Relaxed structures from a DFT study of a C vacancy near the interface of SiO2 on 4H-SiC(1-100)

They can include metastable forms and reference structures, such as a clean host or a free molecule. Learned potentials proposed many of the starting structures, and made any amorphous part.

A periodic cell (C159H8O138Si224, charge -3, net moment 1 μB), relaxed in HSE06:
529
Lattice="12.3112 10.0772 0 -12.3112 10.0772 0 -0.1149 0.7693 25.09" pbc="T T T"
Si -4.684 5.173 0.204
Si 4.519 5.297 0.233
C -4.543 7.083 0.192
C -7.71 7.204 0.15
H 3.029 10.017 0.205
H -9.281 10.057 0.201
Si -4.724 15.354 0.198
Si 4.519 15.368 0.185
C 1.464 17.278 0.212
Si 1.47 5.299 0.348
C 1.469 7.188 0.285
C 4.57 7.194 0.257
Si -1.614 15.249 0.317
Si 1.455 15.389 0.308
C -1.689 17.139 0.284
Si -1.571 5.152 0.394
C -1.576 7.045 0.408
C 7.628 7.051 0.419
Si 6.157 7.739 1.148
Si -9.277 7.778 1.121
Si -6.153 7.785 1.058
Si 3.01 12.877 1.129
C -3.18 14.641 1.133
C -6.262 14.661 1.084
C 6.067 14.66 1.057
Si -0.107 17.848 1.113
Si -3.139 2.693 1.246
Si -0.024 2.655 1.198
Si 3.018 2.8 1.166
C -3.17 4.545 1.156
C -0.022 4.541 1.206
C 3.012 4.685 1.227
Si 9.093 7.728 1.171
Si -3.11 7.77 1.22
Si -0.043 7.768 1.223
Si 3.039 7.766 1.184
C -9.279 9.644 1.218
C -0.097 9.648 1.228
C 3.022 9.639 1.236
C -6.16 9.664 1.194
C -3.139 9.664 1.221
C 6.145 9.652 1.222
C 9.175 9.655 1.214
Si -6.237 12.799 1.178
Si -0.046 12.752 1.166
Si 6.086 12.763 1.15
C -0.042 14.642 1.161
C 3.017 14.773 1.184
C -0.094 19.729 1.205
Si -3.159 12.811 1.254
C 1.506 12.186 2.035
C 4.53 12.192 2.015
C -1.581 2.085 2.092
C 1.523 2.093 2.076
Si -10.828 10.277 2.064
Si -7.734 10.294 2.06
Si -4.669 10.287 2.129
Si -1.607 10.282 2.123
Si 1.481 10.29 2.062
Si 4.579 10.285 2.05
Si 7.65 10.268 2.112
Si 10.699 10.26 2.111
C -7.776 12.188 2.056
C -4.707 12.179 2.117
C -1.589 12.175 2.086
C 7.619 12.173 2.087
Si -6.215 5.225 2.881
Si -3.147 5.22 2.935
Si 6.09 5.249 2.893
C -6.176 7.126 2.858
Si -3.154 15.324 2.902
Si -0.056 15.298 2.934
Si 3.026 15.343 2.948
C -0.058 17.198 2.902
C 3.038 17.23 2.913
Si -0.041 5.209 2.973
Si 3.028 5.265 2.983
C -3.124 7.118 2.967
C -0.046 7.111 2.976
C 6.08 7.14 2.967
C 3.021 7.152 2.972
C -3.115 17.211 2.977
Si -1.584 2.709 3.845
C -4.685 4.602 3.813
C -1.602 4.599 3.832
C 4.566 4.616 3.835
Si -4.669 7.749 3.83
Si 7.644 7.746 3.827
Si -7.725 7.765 3.79
Si 4.568 7.77 3.842
C -10.818 9.648 3.843
C -7.73 9.652 3.837
C 1.478 9.655 3.841
C 4.567 9.662 3.837
Si -1.589 12.804 3.839
Si 1.492 12.802 3.817
Si 4.552 12.798 3.802
Si 7.636 12.79 3.838
C -4.681 14.692 3.812
C -1.6 14.686 3.816
C 1.49 14.691 3.836
C 4.568 14.69 3.807
Si -1.587 17.819 3.833
Si 1.486 17.836 3.808
Si 1.511 2.717 3.868
C 1.491 4.606 3.867
Si -1.584 7.744 3.855
Si 1.488 7.766 3.852
C -4.67 9.639 3.882
C -1.595 9.633 3.875
C 7.654 9.64 3.87
C 10.727 9.633 3.87
Si -7.757 12.808 3.853
Si -4.692 12.81 3.88
Si -0.044 0.191 4.733
C -0.047 2.089 4.721
Si -9.269 10.272 4.748
Si -0.051 10.278 4.735
Si 3.026 10.279 4.714
Si 6.108 10.274 4.718
Si 9.191 10.265 4.741
C -3.124 12.169 4.726
C -0.048 12.173 4.714
C 3.022 12.174 4.704
C 6.093 12.169 4.696
C 9.185 12.165 4.725
Si -6.215 10.281 4.765
Si -3.127 10.273 4.752
C -9.257 12.173 4.788
C -6.246 12.178 4.787
Si -4.67 5.232 5.593
Si -1.594 5.234 5.605
Si 1.476 5.26 5.623
Si 4.572 5.264 5.595
C -7.727 7.127 5.577
C -4.662 7.119 5.602
C -1.587 7.124 5.624
C 7.668 7.15 5.609
C 1.479 7.15 5.628
C 4.567 7.153 5.621
Si -4.65 15.342 5.577
Si -1.583 15.316 5.59
Si 1.489 15.312 5.611
Si 4.572 15.311 5.585
C -1.566 17.204 5.615
C 1.496 17.201 5.598
C -6.178 14.751 6.449
Si -0.059 2.717 6.482
C -3.125 4.598 6.486
C -0.066 4.608 6.502
C 3.011 4.672 6.486
Si -3.124 7.75 6.499
Si -6.198 7.751 6.489
Si -0.055 7.757 6.515
Si 3.032 7.756 6.508
Si 6.125 7.757 6.486
C -9.276 9.624 6.508
C -6.196 9.625 6.514
C -3.111 9.636 6.517
C -0.049 9.643 6.51
C 3.025 9.646 6.494
C 6.118 9.646 6.492
C 9.206 9.643 6.513
Si -3.105 12.798 6.487
Si -0.047 12.793 6.484
Si 3.025 12.788 6.472
Si 6.106 12.784 6.46
Si 9.191 12.786 6.493
C -3.111 14.686 6.477
C -0.054 14.679 6.497
C 3.036 14.675 6.493
C 6.103 14.668 6.467
Si -3.106 17.832 6.492
Si -0.039 17.824 6.5
Si 3.047 17.825 6.488
C -0.041 19.711 6.505
Si 3.017 2.799 6.564
Si -6.194 12.883 6.561
C -4.628 12.161 7.345
C 4.571 12.159 7.328
C -1.582 2.093 7.395
C 1.451 2.082 7.352
Si -10.811 10.267 7.376
Si -4.659 10.271 7.374
Si -1.575 10.275 7.403
Si 1.489 10.27 7.384
Si 4.574 10.265 7.358
Si 7.662 10.268 7.372
Si 10.743 10.271 7.396
C -1.566 12.172 7.398
C 1.482 12.162 7.361
C 7.647 12.16 7.353
Si -7.734 10.261 7.472
Si -6.209 15.32 8.225
Si 6.112 15.29 8.234
Si -3.112 5.226 8.262
Si -0.059 5.227 8.28
Si 3.055 5.236 8.279
C -6.175 7.094 8.251
C -3.11 7.116 8.273
C -0.051 7.122 8.296
C 3.042 7.135 8.289
C 6.141 7.137 8.254
Si -3.112 15.308 8.253
Si -0.061 15.301 8.277
Si 3.038 15.289 8.28
C -3.103 17.202 8.269
C -0.045 17.19 8.286
C 3.049 17.172 8.271
Si -7.721 12.622 8.611
Si 1.486 2.685 9.106
C -4.664 4.586 9.095
C 1.48 4.584 9.135
C 4.6 4.57 9.098
Si -4.647 7.739 9.149
Si 4.614 7.734 9.143
Si 7.671 7.752 9.147
C -4.634 9.616 9.141
C 4.586 9.62 9.124
C 7.679 9.637 9.145
Si -4.664 12.775 9.097
Si 1.473 12.77 9.128
Si 4.581 12.775 9.079
Si 7.656 12.779 9.117
C -4.664 14.671 9.073
Si 1.506 17.809 9.147
Si -1.565 2.711 9.177
C -1.593 4.603 9.208
Si -7.699 7.677 9.163
Si -1.591 7.747 9.186
Si 1.501 7.746 9.159
C -7.723 9.505 9.184
C -10.82 9.612 9.151
C -1.56 9.637 9.182
C 1.487 9.633 9.164
C 10.753 9.635 9.175
Si -1.57 12.789 9.182
C -1.592 14.681 9.208
C 1.475 14.656 9.15
C 4.596 14.658 9.17
Si -1.584 17.823 9.178
C -9.23 12.09 9.785
C -6.242 12.112 9.829
C 3.039 12.116 9.911
Si -9.248 10.204 9.986
Si -6.198 10.24 9.969
Si 3.051 10.221 10.01
Si -3.106 10.269 10.038
Si 6.124 10.259 9.986
Si 9.216 10.271 10.04
C 6.102 12.14 9.951
C -3.124 12.151 10.005
C 9.191 12.153 10.013
C -0.022 2.091 10.091
Si -0.03 10.268 10.095
C -0.025 12.171 10.115
Si -0.022 20.341 10.076
Si -4.666 5.224 10.837
Si -4.668 15.304 10.81
Si 1.481 5.226 10.892
Si 4.642 5.187 10.893
C -4.634 7.12 10.936
C 1.511 7.119 10.932
C 4.665 7.1 10.919
C 7.683 7.129 10.928
Si 1.472 15.3 10.914
C 1.513 17.189 10.927
Si -1.596 5.25 11.009
C -7.647 7.065 10.95
C -1.605 7.145 10.993
Si -1.603 15.327 11.011
Si 4.642 15.269 10.986
C -1.6 17.221 10.988
Si -9.239 12.761 11.488
Si -6.27 12.74 11.58
Si 3.024 12.756 11.608
C 3.039 4.574 11.69
C -6.171 9.658 11.744
Si 6.07 12.738 11.7
C 3.02 14.642 11.74
C -3.19 4.554 11.772
Si 3.113 7.68 11.762
Si -6.141 7.789 11.828
Si -0.032 7.752 11.808
Si 6.175 7.79 11.819
C -9.238 9.548 11.78
C 3.075 9.556 11.792
C -3.09 9.689 11.831
C 6.14 9.668 11.751
C 9.227 9.69 11.831
Si -3.115 12.755 11.766
Si 9.214 12.753 11.78
C -6.115 14.61 11.791
C -3.202 14.633 11.76
C 6.21 14.606 11.85
Si -0.03 17.831 11.801
Si 3.107 17.756 11.765
Si -0.003 2.743 11.892
C -0.045 4.639 11.908
Si -3.141 7.814 11.865
C -0.015 9.616 11.898
Si -0.021 12.817 11.93
C -0.056 14.715 11.931
Si -3.137 17.89 11.86
C -0.015 19.694 11.879
C -7.79 12.156 12.506
C 1.641 2.046 12.575
Si -7.717 10.274 12.607
Si -4.674 10.326 12.639
Si 4.595 10.266 12.639
C -4.738 12.188 12.561
C 4.514 12.157 12.574
C 7.609 12.186 12.622
C -1.565 2.082 12.698
Si -10.728 10.219 12.663
Si 1.582 10.195 12.716
Si 7.652 10.32 12.656
C 1.612 12.106 12.669
C -1.593 12.156 12.707
Si -1.551 10.284 12.79
Si 10.772 10.288 12.784
O -3.61 4.932 13.126
O -3.643 14.998 13.11
O 3.279 6.912 13.218
O 3.256 16.986 13.223
O -0.074 7.085 13.306
O -0.074 17.172 13.304
Si 3.003 5.314 13.396
Si 2.974 15.396 13.436
O -5.92 7.508 13.464
O 6.395 7.501 13.45
O -3.337 7.568 13.499
Si -5.192 14.501 13.456
Si 7.164 14.507 13.5
O -3.331 17.635 13.491
Si 0.098 5.49 13.591
Si 0.072 15.579 13.614
H -1.629 2.476 13.721
H -1.668 12.548 13.73
O -5.05 12.888 13.799
O 2.149 2.522 13.852
O 2.134 12.591 13.941
O 7.323 12.898 13.862
H 4.642 9.822 14.046
H -7.679 9.857 14.024
Si -8.525 12.846 14.037
Si 3.775 12.851 14.106
O 1.582 5.224 14.151
O -10.555 9.748 14.209
O -4.695 9.738 14.166
O 1.794 9.67 14.244
O 7.618 9.719 14.171
O 1.553 15.305 14.187
O 4.023 4.388 14.26
Si -4.646 8.113 14.323
Si 7.669 8.092 14.322
O 4.002 14.477 14.303
O -1.458 9.83 14.368
O 10.85 9.844 14.366
O -5.648 5.11 14.839
O -0.889 5.077 14.798
O -5.678 15.18 14.803
O -0.923 15.187 14.825
O -8.091 12.162 15.414
O 4.248 12.168 15.463
Si -10.5 9.014 15.643
Si 1.83 8.984 15.715
O 2.841 17.829 15.721
O 2.828 7.705 15.88
O -4.624 7.845 15.92
O 7.693 7.828 15.914
Si -1.076 9.411 15.89
O 0.291 18.616 15.939
Si -1.084 19.48 15.884
O 0.287 8.534 15.976
Si -6.153 15.235 16.341
O -1.229 3.076 16.415
Si -0.921 4.663 16.357
O -7.176 6.42 16.433
O 5.147 6.416 16.449
O -1.233 13.164 16.433
Si -0.936 14.755 16.385
Si 6.159 15.242 16.365
O -2.305 8.663 16.593
O -2.279 18.673 16.569
O -9.973 10.092 16.743
Si -8.265 7.538 16.796
O 2.353 10.095 16.784
O -0.768 10.694 16.802
O 11.521 10.675 16.825
Si -8.068 12.914 16.846
Si 4.092 7.536 16.918
Si 4.249 12.92 16.895
O -6.781 13.856 16.906
O 5.528 13.877 16.948
O 2.997 3.844 17.043
O -7.623 9.035 17.037
O 0.498 4.904 17.137
O -2.128 5.428 17.085
O 4.71 9.058 17.054
O 2.999 13.93 17.058
O 0.502 14.995 17.129
O -4.824 5.259 17.23
Si -3.753 8.347 17.23
Si 8.571 8.341 17.221
O -4.804 15.305 17.175
O -2.124 15.486 17.17
Si -0.563 2.031 17.454
Si -0.565 12.112 17.463
O 0.995 2.4 17.674
Si -8.65 10.15 17.686
Si 3.683 10.152 17.738
O 0.987 12.493 17.694
Si 1.595 3.901 17.819
Si 1.588 13.991 17.818
O 7.953 9.674 17.927
O -8.069 11.65 17.866
O 4.246 11.668 17.91
Si -3.458 5.524 17.999
O -4.459 9.619 17.989
Si -3.494 15.588 18.03
O 3.336 17.201 18.195
O -3.584 7.13 18.318
O -3.615 17.201 18.317
O 3.542 7.141 18.381
O -1.204 2.226 18.912
O -1.221 12.243 18.922
O -3.368 4.395 19.161
O -9 9.595 19.17
O 3.354 9.632 19.221
O -3.469 14.438 19.186
O 1.91 4.295 19.349
O 1.892 14.389 19.349
Si -8.797 8.021 19.535
Si -4.19 10.183 19.522
Si 8.167 10.216 19.491
O -2.615 9.778 19.633
O 9.764 9.835 19.611
Si 3.657 8.095 19.721
O 8.032 11.896 19.741
O -4.36 11.825 19.778
O -7.281 7.791 20.017
O -0.095 18.452 19.984
O 5.101 7.979 20.336
O -0.417 8.256 20.321
Si -3.754 13.301 20.346
Si 8.649 13.336 20.318
O 7.139 9.395 20.401
Si -0.936 2.219 20.513
O -5.161 9.306 20.53
Si -0.989 12.289 20.525
Si -1.301 19.449 20.532
O 2.312 7.709 20.561
O 2.4 17.646 20.58
Si -1.506 9.397 20.749
Si 1.26 14.477 20.835
Si 1.31 4.393 20.851
O 0.514 15.919 20.936
O 0.26 3.178 21.002
O 0.563 5.828 20.974
O 11.707 10.782 20.971
O 0.21 13.259 20.988
Si 0.831 17.515 20.962
O -2.31 2.827 21.102
Si 0.812 7.433 21.058
Si -6.105 8.075 21.079
O -0.709 10.782 21.057
O -2.373 12.881 21.085
O 6.874 6.477 21.225
O -5.314 6.677 21.295
Si 6.519 8.114 21.391
O 7.864 14.26 21.444
O -4.578 14.103 21.492
O -1.919 18.56 21.663
O -2.486 8.933 21.942
O 2.455 14.262 21.939
O 2.489 4.178 21.97
Si -4.445 5.634 22.194
Si -4.544 15.608 22.188
O -3.041 16.271 22.287
O -3.013 6.42 22.382
O -6.857 8.361 22.476
O 7.903 8.384 22.457
O 0.678 18.044 22.477
O 0.682 7.914 22.586
O 5.483 8.232 22.68
Si -2.953 17.874 22.672
Si -2.871 7.891 23.084
O -9.371 9.035 23.141
O 2.946 9.003 23.223
Si 2.751 4.533 23.533
Si 2.737 14.608 23.497
Si -7.832 8.946 23.609
Si 1.402 18.902 23.623
O -4.957 5.455 23.732
Si 1.418 8.804 23.698
Si 4.497 8.895 23.701
O -11.57 10.324 23.698
O 0.739 10.303 23.725
O -7.321 10.497 23.75
O 4.081 5.444 23.811
O 4.966 10.476 23.788
O -4.998 15.502 23.755
O 4.088 15.512 23.764
O 1.447 5.423 23.94
O -4.266 8.236 23.904
O -1.845 10.949 23.936
O 7.641 10.95 23.91
O -4.677 10.978 23.905
O 10.481 10.964 23.907
O 1.449 15.517 23.899
H -1.63 15.556 24.015
O -2.058 18.244 24.006
H -1.631 5.511 24.073
O -1.626 8.121 24.096
Si -0.35 1.058 24.586
O 2.852 3.281 24.607
Si -0.352 11.116 24.601
Si -6.148 11.211 24.598
Si 6.169 11.155 24.608
Si 9.056 11.266 24.641
O 2.841 13.363 24.57
Si -3.262 11.296 24.651
O -0.096 2.672 24.802
O -0.117 12.734 24.788
O -6.377 12.809 24.797
O 5.957 12.778 24.778
O 9.068 12.897 24.84
O -3.264 12.908 24.858
